Relaxed structures: amorphous SiO2/HfO2 with an oxide layer of 75% Y and 25% Ce

Each slab has the added oxide between SiO2 below and HfO2 above. Learned potentials melted, quenched and relaxed it. DFT then relaxed only its middle, for up to 12 steps.

A slab (Ce2Hf24O109Si24Y6), relaxed in r2SCAN:
165
Lattice="10.5 0 0 0 10.5 0 0 0 29" pbc="T T F"
O 0.8 4.905 5.085
O 2.121 7.28 5.069
O 0.813 2.128 5.43
O 10.127 7.461 5.44
O 3.674 9.359 5.374
O 4.831 1.484 5.478
O 3.021 3.514 5.545
Si 0.868 6.426 5.652
O 6.137 9.443 5.709
Si 1.425 3.586 5.833
O 0.05 10.174 5.843
Si 3.241 7.932 6.04
Si 4.831 10.38 5.952
Si 4.372 2.923 6.234
O 5.405 4.219 6.218
O 4.287 6.705 6.225
Si 9.913 8.779 6.393
O 6.742 6.724 6.461
Si 0.687 0.964 6.58
O 8.355 8.876 6.623
Si 6.857 8.357 6.705
Si 5.452 5.758 6.832
O 2.126 0.716 7.322
O 1.055 6.288 7.271
O 1.073 3.748 7.408
O 4.603 10.493 7.545
O 2.691 8.242 7.558
O 10.264 1.556 7.804
O 4.023 2.496 7.777
O 0.096 8.623 7.856
Si 3.498 0.993 8.175
Si 1.317 7.613 8.161
O 6.269 8.581 8.191
O 5.309 5.519 8.438
Si 0.381 2.865 8.563
O 9.601 3.53 9.335
Si 7.208 8.574 9.557
O 3.223 0.646 9.721
O 8.813 8.896 9.697
O 1.338 2.341 9.767
O 7.227 4.389 9.754
Si 6.247 5.664 9.765
O 0.963 7.617 9.766
O 7.575 1.767 9.892
O 7.137 7.011 9.945
O 0.613 10.303 9.875
Si 8.254 3.241 10.191
Si 10.375 8.9 10.243
Si 1.728 0.878 10.404
O 6.436 9.77 10.389
Si 6.992 0.692 10.96
O 2.644 5.449 11.017
O 5.335 5.707 11.05
O 3.308 8.454 11.566
O 5.707 1.37 11.767
O 8.465 3.291 11.807
Si 4.005 5.159 11.755
O 0.003 8.636 11.823
O 8.169 0.277 11.974
O 1.881 0.707 11.986
O 4.298 3.566 11.962
Y 1.705 7.048 12.11
Ce 4.072 9.791 12.745
Si 5.175 2.548 12.793
O 4.035 5.96 13.191
Si 8.152 3.151 13.405
Y 0.601 10.113 13.535
Si 7.946 0.167 13.606
O 6.464 3.192 13.606
O 6.416 10.236 13.846
O 4.208 1.878 13.922
O 1.695 8.303 13.896
O 8.506 1.672 13.994
O 1.77 5.283 14.032
O 9.032 9.658 14.201
O 8.924 4.221 14.273
O 4.415 8.747 14.454
O 2.589 0.116 14.565
Si 3.3 5.511 14.588
Si 2.88 1.654 15.001
O 1.468 2.417 15.105
O 4.067 4.29 15.292
Y 0.313 4.404 15.32
O 3.289 6.693 15.71
Hf 2.471 8.616 15.769
Hf 5.867 9.508 15.801
O 7.167 8.126 15.909
Y 9.279 8.273 15.994
O 0.615 9.64 15.996
Y 5.587 2.935 16.069
O 0.005 6.383 16.139
O 6.736 0.86 16.181
O 3.686 1.754 16.407
O 3.957 9.528 16.745
Ce 0.249 0.731 17.689
O 9.009 2.062 17.72
O 5.873 4.532 17.735
O 1.907 7.661 17.693
O 1.851 4.784 17.815
O 8.949 9.895 17.788
Y 3.785 6.14 17.887
O 9.097 4.798 17.958
O 5.692 7.157 18.017
O 9.004 7.324 18.026
O 5.648 1.973 18.104
O 5.871 9.89 18.066
Hf 4.072 0.596 18.168
Hf 7.403 0.848 18.25
Hf 0.306 6.197 18.191
O 2.121 10.43 18.217
Hf 7.353 6.108 18.384
O 0.528 2.406 19.212
O 3.579 2.331 19.291
Hf 9.187 3.418 19.403
Hf 5.592 3.469 19.487
Hf 2.109 3.651 19.512
Hf 2.051 8.783 19.491
O 3.718 7.605 19.598
Hf 5.559 8.531 19.557
Hf 9.075 8.745 19.562
O 7.436 2.369 19.697
O 0.374 7.583 19.718
O 3.905 4.824 19.86
O 7.354 7.53 19.877
O 0.214 10.109 19.881
O 0.317 4.877 19.954
O 7.273 4.861 19.954
O 3.975 10.091 19.956
O 7.476 10.137 19.981
O 2.105 3.714 21.603
O 5.602 3.715 21.605
O 9.104 3.71 21.607
O 2.104 8.962 21.619
O 5.603 8.963 21.619
O 9.104 8.959 21.618
O 2.105 0.988 21.806
O 5.607 0.988 21.809
O 9.105 0.983 21.811
O 2.104 6.24 21.804
O 5.61 6.24 21.809
O 9.107 6.238 21.805
Hf 0.355 5.125 22.089
Hf 3.856 5.128 22.089
Hf 7.357 5.126 22.092
Hf 0.356 10.373 22.102
Hf 3.855 10.375 22.102
Hf 7.354 10.373 22.105
Hf 2.106 2.464 23.188
Hf 5.606 2.464 23.19
Hf 9.106 2.459 23.191
Hf 2.106 7.707 23.198
Hf 5.607 7.709 23.2
Hf 9.107 7.706 23.198
O 0.356 1.316 23.621
O 3.856 1.317 23.619
O 7.356 1.314 23.624
O 0.358 3.754 23.56
O 3.852 3.756 23.56
O 7.351 3.752 23.562
O 0.355 6.56 23.62
O 3.855 6.561 23.618
O 7.361 6.559 23.623
O 0.356 9.001 23.574
O 3.854 9.001 23.574
O 7.351 9 23.576

A slab (Ce2Hf24O109Si24Y6), relaxed in r2SCAN:
165
Lattice="10.5 0 0 0 10.5 0 0 0 29" pbc="T T F"
O 8.537 1.519 5.211
O 7.627 9.33 5.247
O 7.318 6.586 5.313
O 9.685 7.836 5.443
O 8.149 4.062 5.486
O 0.241 3.421 5.554
O 1.026 5.926 5.717
Si 7.677 0.293 5.942
Si 9.214 2.897 5.87
O 5.529 4.662 5.858
Si 8.112 7.9 5.878
Si 7.079 5.138 6.048
O 2.837 4.144 6.105
Si 0.442 7.311 6.296
O 6.146 0.677 6.375
Si 1.261 4.443 6.355
O 1.574 8.473 6.562
Si 4.309 4.074 6.784
O 4.557 2.524 7.096
O 8.451 0.153 7.36
O 9.367 2.627 7.468
O 7.882 7.853 7.499
O 7.405 5.312 7.639
Si 5.653 1.527 7.695
O 10.353 6.924 7.747
O 3.285 7.091 7.86
Si 2.449 8.462 7.945
O 0.984 4.418 7.975
Si 8.473 1.536 8.228
O 4.376 4.827 8.218
O 7.002 2.208 8.298
O 3.362 9.729 8.293
Si 7.291 6.694 8.488
O 5.745 7.101 8.636
Si 4.351 6.326 8.794
O 5.064 0.856 9.039
Si 0.041 7.609 9.217
O 1.411 8.45 9.175
Si 0.423 4.739 9.47
O 9.194 0.999 9.579
O 9.428 4.163 9.597
O 9.382 8.688 9.681
Si 3.891 10.44 9.688
O 7.934 6.327 9.887
O 0.364 6.275 10.048
O 2.632 0.793 10.324
O 4.034 6.182 10.4
Si 9.538 10.138 10.409
O 1.362 4.062 10.602
Si 8.303 4.864 10.557
O 7.189 3.741 10.798
O 4.505 9.649 10.943
O 0.479 9.962 11.087
Si 1.585 0.54 11.543
O 8.523 0.003 11.659
O 0.617 1.836 11.771
O 8.974 5.325 11.921
Si 4.616 6.008 11.904
Si 1.282 3.292 12
O 6.029 6.814 12.013
Y 7.214 2.068 12.051
O 2.796 2.938 12.391
O 4.887 4.48 12.399
O 5.136 1.857 12.746
O 8.179 8.263 12.825
O 2.283 0.054 12.928
O 3.604 6.654 12.993
Si 4.224 3.167 13.089
Y 4.45 10.1 13.064
Si 6.839 7.465 13.241
Si 8.498 9.821 13.172
O 0.601 3.914 13.338
O 7.179 0.115 13.711
O 7.941 3.105 13.78
Y 9.21 4.963 13.868
O 5.86 8.486 14.069
O 9.799 9.967 14.073
O 7.359 6.314 14.277
Si 3.168 6.837 14.562
O 3.863 3.329 14.665
O 2.558 8.317 14.671
O 2.114 5.664 14.978
Y 1.268 9.957 14.953
O 4.667 0.266 15.269
Ce 1.818 3.549 15.355
O 1.855 1.426 15.629
O 4.442 6.832 15.615
Hf 7.466 2.982 15.724
Hf 6.462 9.907 15.653
O 6.184 4.422 15.871
O 9.098 4.149 15.963
Hf 6.373 6.335 16.086
O 7.603 0.94 16.183
O 7.547 8.319 16.407
Ce 3.646 1.021 17.218
O 2.378 9.679 17.312
O 2.581 3.15 17.467
O 5.358 9.684 17.53
O 7.816 6.09 17.634
O 10.169 9.565 17.604
O 5.092 2.76 17.84
O 7.829 2.901 17.799
O 10.479 2.852 17.816
O 2.618 6.052 17.823
O 10.336 6.249 17.805
Y 3.752 7.93 17.812
Y 9.164 1.062 17.889
O 5.26 6.133 17.888
Hf 9.064 7.855 17.96
Hf 9.147 4.48 18.136
Hf 3.872 4.508 18.276
O 2.341 0.997 19.102
O 7.545 0.778 19.243
Hf 1.16 9.729 19.174
Hf 6.441 2.632 19.33
Hf 1.284 2.725 19.342
Hf 1.252 6.249 19.338
O 7.592 8.107 19.28
Hf 6.566 6.22 19.417
O 2.272 8.059 19.436
Hf 6.221 9.756 19.396
O 7.678 4.511 19.626
O 2.452 4.411 19.715
O 10.272 7.976 19.732
O 5.09 0.946 19.801
O 10.409 0.946 19.77
O 5.166 4.47 19.839
O 10.4 4.509 19.791
O 5.078 7.985 19.776
O 6.254 2.719 21.445
O 6.252 6.223 21.447
O 6.252 9.73 21.443
O 1.007 2.714 21.466
O 1.005 6.219 21.468
O 1.006 9.721 21.467
O 3.725 2.721 21.649
O 3.723 6.223 21.645
O 3.723 9.722 21.647
O 8.979 2.716 21.653
O 8.98 6.22 21.656
O 8.979 9.719 21.651
Hf 4.842 0.972 21.928
Hf 10.097 0.968 21.948
Hf 4.841 4.472 21.928
Hf 4.84 7.974 21.926
Hf 10.095 7.97 21.95
Hf 10.094 4.468 21.95
Hf 2.261 2.719 23.047
Hf 7.502 2.717 23.034
Hf 2.262 6.22 23.048
Hf 7.503 6.221 23.035
Hf 2.261 9.72 23.048
Hf 7.503 9.721 23.032
O 0.966 0.972 23.425
O 6.21 0.977 23.404
O 0.965 4.47 23.424
O 6.209 4.474 23.402
O 0.966 7.971 23.425
O 6.21 7.979 23.397
O 3.41 0.969 23.465
O 8.652 0.967 23.466
O 3.409 4.472 23.463
O 8.649 4.467 23.466
O 3.41 7.97 23.464
O 8.65 7.971 23.468

A slab (Ce2Hf24O109Si24Y6), relaxed in r2SCAN:
165
Lattice="10.5 0 0 0 10.5 0 0 0 29" pbc="T T F"
O 0.289 7.352 5.191
O 8.168 8.371 5.19
O 7.539 0.433 5.35
O 5.524 9.154 5.321
O 8.546 5.795 5.399
O 2.95 8.216 5.396
O 7.878 3.098 5.725
Si 9.219 7.242 5.724
Si 7.068 9.426 5.791
O 3.415 0.221 6.052
O 9.895 1.526 6.118
O 10.325 4.081 6.096
Si 1.636 7.568 6.118
Si 4.06 9.236 6.051
Si 8.265 1.59 6.227
O 1.94 2.366 6.245
Si 8.732 4.411 6.218
Si 0.412 2.685 6.661
O 2.099 6.208 6.891
Si 2.875 1.327 7.096
O 9.375 7.399 7.342
O 1.203 8.597 7.307
O 7.112 9.356 7.423
O 4.313 8.902 7.602
O 4.19 2.051 7.742
O 7.849 1.303 7.806
O 8.316 4.594 7.762
Si 10.303 8.498 8.105
O 9.588 9.929 8.055
O 1.874 0.763 8.286
O 0.317 2.795 8.29
O 5.764 4.244 8.291
O 3.12 4.274 8.316
Si 2.657 5.803 8.365
Si 8.041 10.284 8.391
Si 4.426 3.384 8.644
O 3.954 6.67 8.821
Si 7.227 4.478 8.936
Si 4.372 8.198 9.085
Si 1.057 1.852 9.355
O 1.64 5.943 9.565
O 10.315 7.742 9.555
O 7.837 3.255 9.83
O 7.109 5.794 9.846
O 9.868 4.861 9.929
O 5.745 7.983 9.931
O 7.764 10.196 9.964
O 3.38 8.982 10.113
O 4.647 2.978 10.19
Si 0.195 6.256 10.17
O 10.309 2.144 10.485
O 2.193 2.16 10.461
Si 9.275 3.478 10.545
Si 6.088 6.627 10.813
Si 3.688 2.172 11.177
O 4.135 0.65 11.357
O 4.835 5.833 11.406
O 9.939 10.157 11.439
Si 8.286 10.408 11.51
Si 3.461 9.672 11.586
O 0.209 6.497 11.751
O 7.819 1.387 11.962
O 1.912 9.992 12.017
O 8.988 3.673 12.141
O 7.013 7.007 12.113
O 7.884 9.281 12.54
O 3.376 2.933 12.56
Si 0.438 9.763 12.63
O 4.241 8.952 12.75
Si 7.809 2.757 12.914
Ce 9.038 6.938 12.993
Ce 1.184 2.266 13.075
O 6.436 3.564 13.144
Y 4.601 4.898 13.309
O 0.246 8.432 13.565
Y 6.151 8.697 13.745
O 0.256 0.314 13.855
O 0.797 3.898 13.871
O 8.403 2.352 14.359
O 5.577 6.489 14.524
O 9.251 5.814 14.621
O 6.188 0.523 14.666
O 2.916 5.727 14.715
O 2.376 1.447 14.93
O 7.816 8.214 15.322
Y 0.971 5.288 15.544
Hf 0.587 9.285 15.48
O 2.463 9.11 15.551
Y 4.252 0.284 15.672
Hf 7.005 2.015 15.74
Y 7.29 5.998 15.751
O 5.31 8.854 15.884
Y 3.889 7.169 16.029
O 5.037 2.889 16.099
O 0.399 7.434 16.275
Si 1.689 1.524 16.39
O 0.394 0.55 16.591
O 1.31 3.078 16.604
O 7.658 3.894 16.579
O 8.201 0.829 16.868
Hf 7.144 9.416 16.867
O 5.77 0.52 17.321
O 5.5 5.85 17.298
O 2.749 0.757 17.411
O 10.287 5.129 17.536
O 2.569 5.493 17.504
Hf 4.62 3.974 17.712
O 9.286 9.137 17.722
O 8.156 6.457 17.77
Hf 10.066 7.304 18.064
Hf 8.562 4.275 18.236
O 3.55 8.211 18.275
Hf 9.57 0.632 18.507
Hf 1.275 3.826 18.521
O 6.572 8.457 18.497
O 9.912 2.722 18.622
O 6.109 3.056 18.698
O 3.108 3.177 18.692
O 1.163 8.107 19.003
Hf 2.584 9.901 18.958
Hf 6.288 6.636 19.099
Hf 5.988 1.162 19.212
Hf 2.658 6.651 19.197
O 0.797 0.198 19.502
O 7.829 0.432 19.546
O 4.449 5.689 19.629
O 4.294 0.151 19.703
O 7.637 5.21 19.73
O 1.015 5.441 19.691
O 2.591 1.527 21.327
O 6.088 1.524 21.326
O 9.591 1.522 21.326
O 2.584 6.775 21.322
O 6.09 6.773 21.324
O 9.593 6.772 21.324
O 2.589 4.249 21.517
O 6.091 4.247 21.517
O 9.59 4.244 21.513
O 2.591 9.501 21.518
O 6.09 9.497 21.516
O 9.59 9.496 21.515
Hf 0.841 0.117 21.809
Hf 4.341 0.118 21.81
Hf 7.841 0.115 21.808
Hf 0.839 5.366 21.806
Hf 4.34 5.365 21.805
Hf 7.842 5.364 21.806
Hf 2.59 2.781 22.91
Hf 6.09 2.779 22.909
Hf 9.59 2.78 22.908
Hf 2.588 8.029 22.906
Hf 6.089 8.03 22.905
Hf 9.59 8.029 22.907
O 0.84 1.489 23.281
O 4.341 1.49 23.282
O 7.84 1.488 23.278
O 0.838 3.931 23.335
O 4.339 3.931 23.335
O 7.841 3.93 23.336
O 0.84 6.738 23.279
O 4.336 6.739 23.273
O 7.842 6.738 23.276
O 0.839 9.18 23.336
O 4.34 9.18 23.335
O 7.839 9.179 23.335

A slab (Ce2Hf24O109Si24Y6), relaxed in r2SCAN:
165
Lattice="10.5 0 0 0 10.5 0 0 0 29" pbc="T T F"
O 8.62 4.161 5.031
O 5.714 4.137 5.223
O 0.747 5.16 5.189
O 2.702 7.331 5.316
O 5.277 7.773 5.503
O 7.341 6.293 5.64
O 3.892 2.138 5.651
Si 7.195 4.681 5.701
O 3.81 9.864 5.828
Si 10.064 4.243 5.85
O 3.202 4.806 5.939
Si 2.022 5.938 5.906
Si 4.367 3.67 6.074
Si 3.845 8.242 6.071
O 0.061 2.708 6.2
O 7.486 8.92 6.289
Si 6.628 7.547 6.356
O 9.301 0.423 6.469
Si 3.911 0.792 6.609
Si 8.727 9.537 7.12
O 7.202 4.192 7.239
O 9.757 8.275 7.202
Si 9.943 1.676 7.324
O 9.688 4.899 7.302
O 1.394 6.51 7.288
O 2.667 0.768 7.619
O 5.21 1.019 7.605
O 4.679 3.568 7.663
O 3.847 7.892 7.674
O 6.277 7.185 7.923
Si 0.535 7.675 8.009
Si 8.517 4.153 8.159
O 8.979 2.593 8.275
O 1.433 8.998 8.252
O 0.371 0.977 8.455
Si 5.148 2.332 8.591
O 8.257 10.079 8.57
Si 1.675 0.043 8.656
Si 4.896 7.31 8.781
O 6.582 2.55 9.368
O 4.18 6.01 9.423
O 0.082 7.153 9.476
O 8.564 4.935 9.586
O 4.08 2.14 9.835
O 2.449 0.033 10.034
O 5.121 8.357 9.961
Si 8.46 10.065 10.154
O 9.871 9.47 10.541
O 8.58 1.097 10.598
Si 7.432 2.214 10.707
Si 0.059 8.064 10.838
Si 3.964 5.42 10.933
O 3.038 4.088 11.032
O 7.264 9.381 10.988
Si 3.14 2.48 11.153
Si 8.885 4.807 11.195
O 5.493 5.022 11.331
Si 5.814 8.756 11.339
O 1.562 8.349 11.411
O 8.245 3.338 11.464
O 1.667 1.906 11.611
O 6.449 1.652 11.844
O 10.33 4.592 11.889
O 7.908 5.758 12.038
O 3.313 6.37 12.023
O 9.905 7.272 12.038
Y 2.549 10.14 11.989
O 4.845 9.832 12.062
Si 6.357 5.908 12.343
O 6.014 7.488 12.332
O 3.914 1.833 12.507
Y 1.302 6.542 12.748
Y 10.477 2.603 12.965
Ce 5.629 0.946 13.478
O 5.951 5.278 13.779
O 8.542 2.496 14.13
O 1.978 8.64 14.441
O 0.047 0.64 14.485
O 7.36 9.99 14.534
O 1.432 2.933 14.587
O 4.578 9.267 14.632
O 1.466 5.976 14.809
Si 6.138 5.477 15.355
Si 3.121 9.32 15.361
Y 2.725 4.428 15.525
Hf 9.304 9.963 15.499
O 9.746 7.917 15.561
O 2.989 0.423 15.687
O 5.939 2.051 15.651
O 6.549 7.04 15.679
O 7.6 4.888 15.836
Hf 6.223 8.992 15.769
Hf 8.055 2.718 15.941
Hf 1.214 1.542 16.077
O 4.815 5.022 16.121
Hf 1.22 7.32 16.254
O 10.091 2.772 16.625
Hf 8.523 6.713 16.709
O 3.005 8.45 16.734
O 8.262 0.777 16.773
O 0.374 10.118 16.834
O 2.917 2.641 16.867
Hf 4.69 1.586 17.11
O 10.24 5.865 17.097
O 7.865 8.803 17.082
O 5.241 10.016 17.177
O 2.312 5.794 17.331
O 7.994 3.474 17.928
O 5.173 3.169 18.146
O 0.839 7.962 18.28
O 0.891 1.43 18.483
Y 4.106 4.988 18.506
Hf 7.634 10.296 18.619
Hf 9.881 2.737 18.655
O 8.231 6.719 18.683
O 5.118 6.917 18.696
Y 4.187 8.847 18.836
O 6.047 1.075 18.879
Hf 0.635 9.927 18.879
Ce 0.691 6.008 19.18
Hf 6.828 2.877 19.334
O 8.539 1.533 19.402
O 9.721 4.42 19.75
O 6.257 9.047 19.674
O 9.316 9.615 19.658
O 2.42 9.725 19.738
O 2.319 4.775 19.789
Hf 6.768 6.894 19.839
O 6.096 4.803 19.855
O 0.637 2.975 21.421
O 4.135 2.98 21.419
O 7.644 2.974 21.421
O 0.64 8.224 21.429
O 4.139 8.228 21.427
O 7.648 8.223 21.43
O 0.636 0.252 21.624
O 4.137 0.254 21.619
O 7.64 0.25 21.623
O 0.638 5.502 21.622
O 4.14 5.506 21.614
O 7.641 5.503 21.619
Hf 2.389 4.392 21.903
Hf 5.889 4.393 21.902
Hf 9.389 4.389 21.907
Hf 2.386 9.64 21.912
Hf 5.888 9.641 21.911
Hf 9.389 9.638 21.915
Hf 0.637 1.729 23.009
Hf 4.136 1.73 23.003
Hf 7.638 1.727 23.007
Hf 0.64 6.975 23.014
Hf 4.141 6.976 23.009
Hf 7.642 6.974 23.012
O 2.388 0.584 23.434
O 5.886 0.583 23.432
O 9.386 0.581 23.437
O 2.386 3.025 23.378
O 5.886 3.023 23.373
O 9.387 3.023 23.383
O 2.393 5.829 23.431
O 5.89 5.83 23.43
O 9.389 5.828 23.435
O 2.388 8.272 23.385
O 5.891 8.272 23.383
O 9.393 8.27 23.392

A slab (Ce2Hf24O109Si24Y6), relaxed in r2SCAN:
165
Lattice="10.5 0 0 0 10.5 0 0 0 29" pbc="T T F"
O 6.755 5.609 5.246
O 3.919 6.022 5.236
O 9.316 6.219 5.254
O 10.026 8.776 5.253
O 8.464 3.611 5.42
O 1.366 6.71 5.419
O 8.96 0.891 5.635
Si 8.218 5.173 5.819
Si 10.4 7.28 5.82
O 2.693 2.35 5.933
Si 5.292 5.45 5.92
O 5.055 3.831 5.987
O 0.951 0.298 6.1
Si 9.948 10.167 6.103
Si 8.991 2.382 6.34
Si 2.692 6.386 6.271
O 4.995 1.237 6.628
Si 4.161 2.634 6.605
O 0.071 2.704 6.612
Si 1.38 1.749 6.699
O 3.12 7.67 7.165
O 5.299 9.043 7.239
O 5.401 6.365 7.287
O 2.547 5.173 7.364
O 8.339 5.241 7.439
O 10.437 7.407 7.451
O 9.418 9.768 7.601
O 8.08 2.36 7.693
Si 5.199 0.071 7.754
Si 4.609 7.704 7.822
O 3.86 3.095 8.127
O 1.715 1.569 8.262
O 6.625 0.3 8.461
Si 9.597 8.398 8.451
O 3.906 0.121 8.732
Si 3.162 4.442 8.691
O 8.208 7.57 8.72
Si 8.342 5.941 8.879
Si 7.552 1.536 8.958
O 4.841 7.633 9.418
Si 2.705 0.947 9.485
O 4.232 5.155 9.625
O 9.655 5.308 9.643
O 6.858 5.756 9.601
O 1.825 4.362 9.672
O 6.96 2.778 9.838
O 8.667 0.821 9.888
O 10.13 8.561 9.955
Si 5.399 6.237 10.104
O 10.236 2.829 10.191
Si 0.3 4.333 10.356
O 2.066 10.333 10.415
O 3.4 2.056 10.557
O 1.289 6.86 10.886
Si 9.449 1.681 11.015
Si 10.47 7.679 11.284
Si 7.064 3.155 11.421
O 4.964 6.318 11.637
O 7.409 4.701 11.757
O 10.388 0.78 11.894
Ce 2.83 5.667 11.863
O 9.321 6.663 11.907
Si 4.106 2.26 12.046
O 8.342 2.337 12.036
O 5.697 2.567 11.975
O 0.597 4.527 11.95
Y 2.948 9.606 12.2
O 0.282 8.747 12.467
Si 8.032 5.946 12.613
O 3.53 3.582 12.808
O 2.795 7.54 12.919
O 3.962 0.938 12.959
O 7.083 7.108 13.085
Si 0.077 10.245 13.12
O 1.58 0.056 13.629
O 8.479 5.011 13.992
O 2.394 5.326 14.123
Y 0.258 4.532 14.192
O 9.393 10.332 14.165
O 5.838 4.259 14.273
O 4.064 9.116 14.511
Y 5.958 7.937 14.656
Hf 3.929 4.284 14.912
Si 7.198 4.638 15.044
Ce 2.533 7.518 15.096
Y 3.054 0.561 15.202
O 10.414 2.739 15.264
Y 8.782 1.323 15.518
O 2.865 2.809 15.627
O 0.559 6.307 15.555
O 4.391 6.273 15.656
O 6.987 6.05 15.835
O 6.857 9.415 15.845
O 1.676 9.289 15.891
O 7.467 3.324 15.979
O 4.706 4.209 17.185
O 2.19 0.825 17.315
O 10.074 0.79 17.328
O 7.452 1.091 17.334
Y 0.996 2.775 17.285
O 4.718 8.219 17.341
O 4.919 0.986 17.383
O 9.843 4.505 17.39
Hf 5.709 6.216 17.411
Hf 0.431 6.24 17.505
O 9.931 8.12 17.468
Hf 6.213 9.779 17.635
Hf 0.935 9.659 17.729
Hf 6.261 2.763 17.756
O 1.974 4.905 17.845
O 1.953 7.6 17.944
O 7.02 7.566 18.205
O 6.935 4.804 18.307
Hf 3.504 0.974 18.911
Hf 3.522 4.286 18.936
Hf 8.83 0.995 18.962
Hf 8.764 4.332 19.033
Hf 3.58 8.15 18.996
Hf 8.718 8.128 19.03
O 2.403 2.655 19.099
O 7.615 9.849 19.129
O 7.597 2.626 19.25
O 2.342 9.769 19.226
O 4.478 6.211 19.266
O 4.915 2.723 19.413
O 10.097 2.711 19.412
O 9.772 6.238 19.403
O 4.869 9.764 19.456
O 10.118 9.76 19.485
O 3.656 0.98 21.11
O 8.906 0.985 21.108
O 3.66 4.481 21.111
O 8.909 4.486 21.11
O 3.662 7.986 21.113
O 8.913 7.978 21.111
O 0.931 0.98 21.304
O 6.181 0.981 21.307
O 0.935 4.481 21.306
O 6.185 4.482 21.305
O 0.94 7.98 21.305
O 6.187 7.979 21.306
Hf 5.066 2.731 21.594
Hf 10.317 2.731 21.591
Hf 5.071 6.23 21.595
Hf 10.319 6.231 21.595
Hf 5.068 9.729 21.596
Hf 10.32 9.729 21.591
Hf 2.402 0.979 22.693
Hf 7.652 0.981 22.692
Hf 2.402 4.478 22.695
Hf 7.654 4.481 22.694
Hf 2.406 7.979 22.696
Hf 7.656 7.979 22.695
O 1.253 2.728 23.121
O 3.694 2.73 23.063
O 6.504 2.732 23.122
O 8.944 2.733 23.061
O 1.256 6.23 23.124
O 3.697 6.228 23.064
O 6.507 6.23 23.124
O 8.948 6.23 23.066
O 1.255 9.728 23.12
O 3.697 9.731 23.068
O 6.506 9.729 23.121
O 8.946 9.732 23.059

A slab (Ce2Hf24O109Si24Y6), relaxed in r2SCAN:
165
Lattice="10.5 0 0 0 10.5 0 0 0 29" pbc="T T F"
O 10.09 9.16 5.303
O 9.346 1.275 5.387
O 10.116 6.56 5.372
O 9.196 4.045 5.518
O 2.081 8.043 5.612
Si 0.441 7.893 5.884
O 7.469 5.895 6.053
Si 9.2 10.285 6.078
Si 9.087 5.543 6.163
O 4.703 9.292 6.202
O 7.614 9.796 6.175
Si 9.341 2.633 6.307
O 5.853 1.203 6.369
O 4.55 5.86 6.359
Si 3.198 8.731 6.684
Si 6.062 10.117 6.714
O 5.995 3.833 6.83
Si 6.083 5.442 6.826
O 0.166 2.857 7.209
Si 6.465 2.39 7.312
O 8.076 2.392 7.287
O 2.293 9.936 7.278
O 0.282 7.858 7.525
O 10.027 10.475 7.484
O 1.754 5.787 7.627
Si 3.392 6.002 7.56
O 9.614 5.577 7.74
O 3.493 7.612 7.837
Si 1.002 10.329 8.178
O 6.267 6.156 8.269
Si 0.398 6.431 8.336
O 6.15 9.936 8.33
O 3.85 4.76 8.53
O 1.461 1.271 8.759
O 6.029 2.026 8.829
Si 0.568 2.601 8.752
O 1.506 3.761 9.392
Si 6.416 0.556 9.463
O 9.709 2.545 9.615
O 0.995 9.432 9.559
O 8 0.558 9.795
Si 2.996 4.215 9.825
Si 6.576 6.174 9.861
O 0.2 6.716 9.887
O 8.028 6.819 10.221
O 6.646 4.663 10.434
Si 8.775 1.695 10.607
O 5.328 6.857 10.648
O 3.674 3.038 10.704
O 2.945 7.904 10.654
O 3.13 10.48 10.683
O 5.709 0.219 10.841
Si 2.075 9.254 10.752
O 2.973 5.439 10.859
Si 9.457 6.358 10.903
O 9.64 4.838 11.275
Si 3.84 6.74 11.303
O 7.746 2.631 11.495
Si 4.375 0.05 11.732
O 9.69 1.19 11.801
Si 6.915 3.977 11.858
Si 4.047 2.948 12.286
O 9.618 7.309 12.261
O 1.442 9.216 12.251
O 4.201 1.398 12.603
O 5.469 3.711 12.562
O 4.415 9.348 12.761
Y 9.901 3.413 12.86
O 3.864 6.643 12.931
O 7.698 4.717 13.059
Y 0.069 0.008 13.321
O 3.137 3.602 13.456
O 0.833 1.974 13.665
Si 9.664 6.896 13.819
Y 2.849 8.51 13.942
O 10.359 5.416 14.103
O 8.248 6.94 14.598
O 8.829 3.029 14.739
Ce 4.173 5.17 14.749
O 0.201 7.805 14.714
Hf 7.902 4.821 15.102
O 1.502 10.034 15.121
O 9.283 10.388 15.106
O 4.075 1.235 15.289
Y 2.118 2.03 15.26
O 6.018 6.047 15.34
O 2.731 6.715 15.346
O 4.296 9.008 15.655
O 6.428 10.382 15.672
Si 4.847 0.039 15.939
Y 7.958 1.45 15.927
O 2.344 4.215 15.908
Hf 0.964 5.913 15.941
O 6.531 3.605 15.999
Y 6.636 8.061 15.987
Hf 10.435 9.259 16.308
O 9.435 5.088 16.549
O 8.503 8.359 17.125
O 0.946 7.583 17.227
O 1.066 2.527 17.533
O 4.583 0.04 17.593
O 4.429 5.088 17.567
O 4.433 2.602 17.738
O 1.094 10.198 17.716
O 8.519 0.346 17.785
Ce 3.075 8.81 17.755
O 8.127 3.01 17.912
O 1.178 5.176 17.867
Hf 6.092 3.727 17.99
O 5.189 7.748 18.007
Hf 2.797 3.81 18.074
Hf 9.995 3.854 18.141
Hf 8.427 9.025 19.015
Hf 1.056 1.044 19.227
Hf 4.613 6.263 19.24
Hf 4.457 1.189 19.276
O 2.79 7.417 19.28
Hf 8.155 1.46 19.403
O 6.245 2.22 19.418
Hf 0.829 6.607 19.354
O 2.726 2.252 19.478
O 6.236 5.06 19.534
O 9.997 2.337 19.561
O 9.824 7.745 19.555
O 3.019 4.925 19.746
O 10.042 5.009 19.73
O 6.795 10.089 19.733
O 2.949 10.222 19.671
O 9.797 10.323 19.81
O 1.177 0.945 21.395
O 4.688 0.939 21.399
O 8.188 0.944 21.397
O 1.172 6.192 21.392
O 4.688 6.189 21.394
O 8.176 6.195 21.395
O 1.177 3.668 21.585
O 4.68 3.663 21.583
O 8.178 3.668 21.587
O 1.183 8.919 21.581
O 4.685 8.916 21.587
O 8.184 8.917 21.592
Hf 2.929 4.782 21.873
Hf 6.429 4.786 21.878
Hf 9.927 4.787 21.876
Hf 2.934 10.035 21.878
Hf 6.436 10.034 21.881
Hf 9.933 10.039 21.879
Hf 1.178 2.202 22.977
Hf 4.681 2.201 22.978
Hf 8.18 2.201 22.978
Hf 4.682 7.449 22.975
Hf 8.182 7.449 22.979
Hf 1.18 7.452 22.972
O 2.93 0.91 23.346
O 6.437 0.911 23.35
O 2.93 6.159 23.337
O 9.927 6.16 23.347
O 9.933 0.911 23.352
O 2.929 3.351 23.403
O 6.426 3.352 23.407
O 9.928 3.353 23.405
O 6.431 6.159 23.351
O 2.93 8.599 23.403
O 6.431 8.601 23.409
O 9.936 8.602 23.405
